Relaxed structures: Cmm2 V2MoO8(010) on I-4 Cu2ZnSnS4(100)

4 cells of V2MoO8(010) on 1 of Cu2ZnSnS4(100), with [10-1] along [010]; the film is strained by +4.3% and −4.7% in the plane and −0.5% along its normal. The learned potential PET-MAD placed the film on the substrate, for up to three pairs of terminations. DFT then relaxed up to 6 Å on each side of the interface, with the rest of the substrate held and the rest of the film rigid, and the same atoms of each slab alone.

The interface (18 Cu, 12 Mo, 96 O, 36 S, 9 Sn, 24 V and 9 Zn atoms), relaxed in r2SCAN+rVV10:
204
Lattice="5.3958 0 0 0 10.7689 0 0 0 67.2" pbc="T T F"
S 1.429 9.623 7.218
S 3.938 6.584 7.282
Sn 2.661 8.156 8.531
Cu 0.255 10.191 8.924
Zn 5.148 5.97 8.982
Cu 2.686 2.675 9.749
S 1.24 1.166 10.075
S 4.138 4.163 10.127
S 1.423 6.748 10.225
S 4.058 9.38 10.206
Cu 2.729 5.372 11.502
Cu 0.019 8.05 11.486
Zn 2.709 10.719 11.5
Sn 0.029 2.676 11.591
S 4.102 6.687 12.802
S 1.262 9.462 12.84
S 1.463 4.11 12.936
S 3.975 1.28 12.965
Cu 0 0 14.228
Cu 2.698 2.692 14.228
Zn 0 5.385 14.228
Sn 2.698 8.077 14.228
S 1.393 1.3 15.499
S 3.968 4.085 15.534
S 4.125 9.469 15.621
S 1.305 6.684 15.656
Zn 2.698 0 16.926
Sn 0 2.692 16.926
Cu 2.698 5.385 16.926
Cu 0 8.077 16.926
S 4.091 6.684 18.197
S 1.27 9.469 18.231
S 1.428 4.085 18.319
S 4.003 1.3 18.354
Cu 0 0 19.624
Cu 2.698 2.692 19.624
Zn 0 5.385 19.624
Sn 2.698 8.077 19.624
S 1.393 1.3 20.895
S 3.968 4.085 20.929
S 4.125 9.469 21.017
S 1.305 6.684 21.052
Zn 2.698 0 22.322
Sn 0 2.692 22.322
Cu 2.698 5.385 22.322
Cu 0 8.077 22.322
S 4.091 6.684 23.593
S 1.27 9.469 23.627
S 4.003 1.3 23.75
S 1.428 4.085 23.715
Cu 0 0 25.02
Cu 2.698 2.692 25.02
Zn 0 5.385 25.02
Sn 2.698 8.077 25.02
S 1.359 1.337 26.289
S 3.932 4.098 26.318
S 1.326 6.66 26.446
S 4.142 9.475 26.401
Zn 2.744 0.066 27.667
Sn 5.344 2.725 27.729
Cu 0.043 8.081 27.688
Cu 2.628 5.302 27.785
S 4.12 6.651 28.891
S 1.303 9.544 28.923
S 3.938 1.374 29.209
S 1.312 4.062 29.217
Cu 0.171 0.225 30.309
Cu 2.131 2.238 30.263
Sn 2.797 8.176 30.261
Zn 5.216 5.466 30.551
S 4.519 9.335 31.436
S 1.74 6.418 31.482
O 1.19 1.343 31.639
O 4.325 4.778 32.128
O 2.302 8.611 33.245
O 2.811 0.418 33.35
V 1.041 1.201 33.372
O 5.314 2.654 33.524
V 4.951 4.317 33.627
V 3.562 9.73 33.551
O 0.061 10.695 33.606
V 1.238 7.097 33.705
O 5.146 7.657 33.749
O 0.993 5.234 33.792
O 3.979 4.606 35.048
O 1.624 1.723 35.145
O 1.928 7.133 35.286
O 3.865 9.582 35.261
O 0.388 0.166 36.884
Mo 1.459 2.127 36.913
O 5.295 2.921 36.858
O 0.396 5.582 36.903
O 5.261 8.232 36.928
O 3.214 0.818 37.034
O 2.531 3.493 37.007
Mo 4.232 4.816 37.001
Mo 4.222 10.194 37.026
O 3.216 6.196 37.15
Mo 1.448 7.547 37.074
O 2.411 8.962 37.212
O 1.5 1.658 38.833
O 4.198 4.35 38.833
O 1.5 7.043 38.833
O 4.198 9.735 38.833
O 2.751 0.233 40.593
V 1.342 1.987 40.578
O 0.053 2.925 40.593
V 4.04 4.679 40.578
O 2.751 5.617 40.593
V 1.342 7.371 40.578
O 0.053 8.309 40.593
V 4.04 10.063 40.578
O 0.034 0.311 40.941
O 2.731 3.003 40.941
O 0.034 5.696 40.941
O 2.731 8.388 40.941
O 1.383 1.657 42.552
O 4.081 4.349 42.552
O 1.383 7.041 42.552
O 4.081 9.734 42.552
V 5.386 0.638 42.925
O 4.101 1.582 42.9
V 2.688 3.33 42.925
O 1.403 4.274 42.9
V 5.386 6.023 42.925
O 4.101 6.966 42.9
V 2.688 8.715 42.925
O 1.403 9.658 42.9
O 0.152 0.312 44.661
O 2.85 3.004 44.661
O 0.152 5.697 44.661
O 2.85 8.389 44.661
Mo 0.111 0.666 46.526
O 1.478 1.725 46.522
O 4.128 1.692 46.521
Mo 2.809 3.358 46.526
O 1.431 4.385 46.521
O 4.176 4.418 46.522
Mo 0.111 6.051 46.526
O 1.478 7.11 46.522
O 4.128 7.077 46.521
Mo 2.809 8.743 46.526
O 1.431 9.769 46.521
O 4.176 9.802 46.522
O 0.151 0.312 48.38
O 2.849 3.004 48.38
O 0.151 5.697 48.38
O 2.849 8.389 48.38
V 5.389 0.64 50.125
O 4.1 1.579 50.14
V 2.691 3.333 50.125
O 1.402 4.271 50.14
V 5.389 6.025 50.125
O 4.1 6.963 50.14
V 2.691 8.717 50.125
O 1.402 9.655 50.14
O 1.383 1.657 50.488
O 4.08 4.35 50.488
O 1.383 7.042 50.488
O 4.08 9.734 50.488
O 0.034 0.311 52.099
O 2.732 3.003 52.099
O 0.034 5.695 52.099
O 2.732 8.387 52.099
O 2.752 0.236 52.447
O 0.054 2.928 52.447
O 2.752 5.62 52.447
O 0.054 8.312 52.447
V 1.339 1.984 52.472
V 4.037 4.677 52.472
V 1.339 7.369 52.472
V 4.037 10.061 52.472
O 1.501 1.658 54.209
O 4.199 4.351 54.209
O 1.501 7.043 54.209
O 4.199 9.735 54.209
O 0.138 0.417 56.058
O 2.834 0.416 56.065
Mo 1.484 2.03 56.062
O 0.136 3.108 56.065
O 2.836 3.11 56.058
Mo 4.182 4.722 56.062
O 0.138 5.802 56.058
O 2.834 5.8 56.065
Mo 1.484 7.415 56.062
O 0.136 8.492 56.065
O 2.836 8.494 56.058
Mo 4.182 10.107 56.062
O 1.487 1.649 57.917
O 4.185 4.341 57.917
O 1.487 7.033 57.917
O 4.185 9.726 57.917
V 1.484 1.806 59.661
V 4.182 4.498 59.661
V 1.484 7.191 59.661
V 4.182 9.883 59.661
O 0.087 0.077 59.99
O 2.879 0.076 59.989
O 0.182 2.768 59.989
O 2.785 2.769 59.99
O 0.087 5.461 59.99
O 2.879 5.461 59.989
O 0.182 8.153 59.989
O 2.785 8.153 59.99

The strained slab of Cmm2 V2MoO8(010) alone (12 Mo, 96 O and 24 V atoms), relaxed in r2SCAN+rVV10:
132
Lattice="5.3958 0 0 0 10.7689 0 0 0 40.96" pbc="T T F"
O 1.649 7.351 6.632
O 1.232 1.854 6.692
O 3.29 0.018 7.205
O 5.011 5.417 7.215
O 3.558 2.746 7.48
V 2.33 1.454 7.735
O 4.759 8.036 7.656
V 0.699 6.806 7.751
V 3.722 4.443 7.91
O 2.271 5.16 7.867
V 4.52 9.749 7.981
O 0.561 10.448 8.012
O 1.775 1.764 9.444
O 1.344 7.172 9.421
O 4.185 4.356 9.565
O 3.923 9.762 9.606
O 0.419 0.213 11.242
Mo 1.487 2.128 11.289
O 5.324 2.889 11.275
O 3.178 6.189 11.293
Mo 1.393 7.516 11.291
O 5.242 8.301 11.342
O 3.209 0.839 11.437
O 2.523 3.509 11.4
Mo 4.25 4.837 11.384
O 0.417 5.6 11.355
O 2.467 8.858 11.401
Mo 4.254 10.234 11.392
O 1.495 1.696 13.177
O 4.193 4.388 13.177
O 1.495 7.081 13.177
O 4.193 9.773 13.177
O 2.746 0.271 14.937
V 1.337 2.025 14.922
O 0.048 2.963 14.937
V 4.035 4.717 14.922
O 2.746 5.655 14.937
V 1.337 7.409 14.922
O 0.048 8.347 14.937
V 4.035 10.101 14.922
O 0.028 0.349 15.285
O 2.726 3.041 15.285
O 0.028 5.734 15.285
O 2.726 8.426 15.285
O 1.378 1.695 16.896
O 4.075 4.387 16.896
O 1.378 7.079 16.896
O 4.075 9.772 16.896
O 4.095 1.62 17.244
O 1.397 4.312 17.244
O 4.095 7.004 17.244
O 1.397 9.696 17.244
V 5.381 0.676 17.269
V 2.683 3.369 17.269
V 5.381 6.061 17.269
V 2.683 8.753 17.269
O 0.147 0.35 19.006
O 2.845 3.042 19.006
O 0.147 5.735 19.006
O 2.845 8.427 19.006
Mo 0.106 0.704 20.87
O 4.123 1.73 20.865
O 1.473 1.763 20.867
Mo 2.804 3.396 20.87
O 1.425 4.423 20.865
O 4.17 4.456 20.867
Mo 0.106 6.088 20.87
O 1.473 7.148 20.867
O 4.123 7.115 20.865
Mo 2.804 8.781 20.87
O 1.425 9.807 20.865
O 4.17 9.84 20.867
O 0.146 0.35 22.725
O 2.844 3.042 22.725
O 0.146 5.734 22.725
O 2.844 8.427 22.725
V 5.383 0.678 24.469
O 4.095 1.617 24.484
V 2.686 3.371 24.469
O 1.397 4.309 24.484
V 5.383 6.063 24.469
O 4.095 7.001 24.484
V 2.686 8.755 24.469
O 1.397 9.693 24.484
O 1.377 1.695 24.832
O 4.075 4.388 24.832
O 1.377 7.08 24.832
O 4.075 9.772 24.832
O 0.029 0.349 26.444
O 2.727 3.041 26.444
O 0.029 5.733 26.444
O 2.727 8.425 26.444
O 2.746 0.274 26.792
V 1.334 2.022 26.817
O 0.048 2.966 26.792
V 4.032 4.715 26.817
O 2.746 5.658 26.792
V 1.334 7.407 26.817
O 0.048 8.35 26.792
V 4.032 10.099 26.817
O 1.496 1.696 28.553
O 4.194 4.388 28.553
O 1.496 7.081 28.553
O 4.194 9.773 28.553
O 0.133 0.455 30.402
O 2.828 0.454 30.409
Mo 1.479 2.068 30.406
O 0.13 3.146 30.409
O 2.831 3.147 30.402
Mo 4.177 4.76 30.406
O 0.133 5.84 30.402
O 2.828 5.838 30.409
Mo 1.479 7.452 30.406
O 0.13 8.53 30.409
O 2.831 8.532 30.402
Mo 4.177 10.145 30.406
O 1.482 1.687 32.262
O 4.18 4.379 32.262
O 1.482 7.071 32.262
O 4.18 9.764 32.262
V 1.479 1.844 34.005
V 4.177 4.536 34.005
V 1.479 7.229 34.005
V 4.177 9.921 34.005
O 0.082 0.115 34.334
O 2.874 0.114 34.333
O 0.176 2.806 34.333
O 2.78 2.807 34.334
O 0.082 5.499 34.334
O 2.874 5.498 34.333
O 0.176 8.191 34.333
O 2.78 8.191 34.334

The interface (18 Cu, 12 Mo, 96 O, 36 S, 9 Sn, 24 V and 9 Zn atoms), relaxed in r2SCAN+rVV10:
204
Lattice="5.3958 0 0 0 10.7689 0 0 0 67.2" pbc="T T F"
S 1.843 4.797 7.226
S 3.369 6.274 7.33
Sn 2.123 8.341 8.441
Zn 5.387 5.524 8.616
Cu 2.264 3.329 8.816
Cu 0.347 10.395 9.206
S 1.499 1.409 9.749
S 4.068 4.079 9.902
S 4.008 9.297 9.914
S 1.252 6.74 10.124
Cu 2.706 5.37 11.219
Zn 2.773 10.751 11.212
Sn 0.036 2.68 11.304
Cu 5.345 8.118 11.367
S 4.066 6.667 12.571
S 1.294 9.521 12.581
S 4.011 1.289 12.697
S 1.458 4.083 12.68
Cu 0 0 13.977
Cu 2.698 2.692 13.977
Zn 0 5.385 13.977
Sn 2.698 8.077 13.977
S 1.393 1.3 15.247
S 3.968 4.085 15.282
S 1.305 6.684 15.404
S 4.125 9.469 15.369
Zn 2.698 0 16.674
Sn 0 2.692 16.674
Cu 2.698 5.385 16.674
Cu 0 8.077 16.674
S 4.091 6.684 17.945
S 1.27 9.469 17.98
S 4.003 1.3 18.102
S 1.428 4.085 18.067
Cu 0 0 19.372
Cu 2.698 2.692 19.372
Zn 0 5.385 19.372
Sn 2.698 8.077 19.372
S 1.393 1.3 20.643
S 3.968 4.085 20.677
S 1.305 6.684 20.8
S 4.125 9.469 20.765
Zn 2.698 0 22.07
Sn 0 2.692 22.07
Cu 2.698 5.385 22.07
Cu 0 8.077 22.07
S 4.091 6.684 23.341
S 1.27 9.469 23.375
S 4.003 1.3 23.498
S 1.428 4.085 23.463
Cu 0 0 24.768
Cu 2.698 2.692 24.768
Zn 0 5.385 24.768
Sn 2.698 8.077 24.768
S 1.363 1.302 26.049
S 3.934 4.082 26.058
S 1.326 6.667 26.174
S 4.101 9.522 26.16
Cu 0.063 8.14 27.383
Sn 5.285 2.639 27.457
Cu 2.668 5.356 27.503
Zn 2.611 10.766 27.518
S 4.158 6.72 28.554
S 1.373 3.955 28.821
S 1.409 9.308 28.826
S 3.84 1.399 29.036
Cu 5.171 10.526 29.529
Zn 0.066 5.5 29.934
Sn 3.471 8.567 30.23
Cu 2.515 2.773 30.443
S 2.055 6.327 31.104
S 3.464 4.739 31.209
O 1.754 1.789 31.912
O 3.502 9.115 32.595
O 4.991 2.984 33.009
O 0.673 8.257 32.975
O 5.378 0.285 33.089
V 0.855 1.895 33.301
O 0.161 5.546 33.296
V 4.841 9.455 33.47
V 1.279 6.662 33.581
V 3.665 4.305 33.682
O 2.934 5.917 33.738
O 2.338 3.371 33.755
O 1.259 1.458 35.111
O 4.399 9.371 35.135
O 4.391 4.204 35.264
O 1.164 6.997 35.28
O 3.053 0.287 36.874
Mo 1.492 1.074 36.925
O 2.535 3.004 36.931
O 3.059 5.703 36.926
O 2.539 8.405 36.972
Mo 4.106 9.139 37.046
O 0.446 10.465 37.041
O 5.135 2.352 37.101
Mo 4.104 3.733 37.063
O 0.485 5.05 37.114
Mo 1.495 6.442 37.065
O 5.114 7.749 37.178
O 1.46 1.525 38.851
O 4.158 4.217 38.851
O 1.46 6.909 38.851
O 4.158 9.601 38.851
O 0.013 0.258 40.611
V 1.302 1.196 40.596
O 2.711 2.95 40.611
V 4 3.888 40.596
O 0.013 5.643 40.611
V 1.302 6.581 40.596
O 2.711 8.335 40.611
V 4 9.273 40.596
O 2.691 0.179 40.958
O 5.389 2.872 40.958
O 2.691 5.564 40.958
O 5.389 8.256 40.958
O 1.343 1.526 42.57
O 4.041 4.218 42.57
O 1.343 6.91 42.57
O 4.041 9.602 42.57
O 4.06 1.601 42.918
V 5.346 2.545 42.943
O 1.363 4.293 42.918
V 2.648 5.237 42.943
O 4.06 6.986 42.918
V 5.346 7.929 42.943
O 1.363 9.678 42.918
V 2.648 10.621 42.943
O 2.81 0.178 44.679
O 0.112 2.871 44.679
O 2.81 5.563 44.679
O 0.112 8.255 44.679
O 1.438 1.457 46.54
O 4.088 1.49 46.538
Mo 0.071 2.517 46.544
O 4.136 4.15 46.54
O 1.39 4.183 46.538
Mo 2.769 5.209 46.544
O 1.438 6.842 46.54
O 4.088 6.875 46.538
Mo 0.071 7.901 46.544
O 4.136 9.534 46.54
O 1.39 9.567 46.538
Mo 2.769 10.593 46.544
O 2.809 0.178 48.398
O 0.111 2.871 48.398
O 2.809 5.563 48.398
O 0.111 8.255 48.398
V 5.348 2.542 50.143
V 2.651 5.234 50.143
V 5.348 7.927 50.143
V 2.651 10.619 50.143
O 4.06 1.604 50.158
O 1.362 4.296 50.158
O 4.06 6.989 50.158
O 1.362 9.681 50.158
O 1.342 1.525 50.506
O 4.04 4.218 50.506
O 1.342 6.91 50.506
O 4.04 9.602 50.506
O 2.692 0.18 52.117
O 5.389 2.872 52.117
O 2.692 5.564 52.117
O 5.389 8.256 52.117
O 0.014 0.255 52.465
V 1.299 1.198 52.49
O 2.711 2.947 52.465
V 3.997 3.891 52.49
O 0.014 5.639 52.465
V 1.299 6.583 52.49
O 2.711 8.332 52.465
V 3.997 9.275 52.49
O 1.461 1.524 54.226
O 4.159 4.217 54.226
O 1.461 6.909 54.226
O 4.159 9.601 54.226
O 0.096 0.075 56.083
O 2.796 0.073 56.076
Mo 1.444 1.153 56.08
O 0.098 2.765 56.076
O 2.793 2.767 56.083
Mo 4.142 3.845 56.08
O 0.096 5.459 56.083
O 2.796 5.458 56.076
Mo 1.444 6.537 56.08
O 0.098 8.15 56.076
O 2.793 8.151 56.083
Mo 4.142 9.229 56.08
O 1.447 1.534 57.935
O 4.145 4.226 57.935
O 1.447 6.918 57.935
O 4.145 9.611 57.935
V 1.444 1.377 59.678
V 4.142 4.069 59.678
V 1.444 6.761 59.678
V 4.142 9.453 59.678
O 0.141 0.414 60.007
O 2.745 0.414 60.008
O 0.047 3.106 60.008
O 2.839 3.107 60.007
O 0.141 5.799 60.007
O 2.745 5.798 60.008
O 0.047 8.491 60.008
O 2.839 8.491 60.007
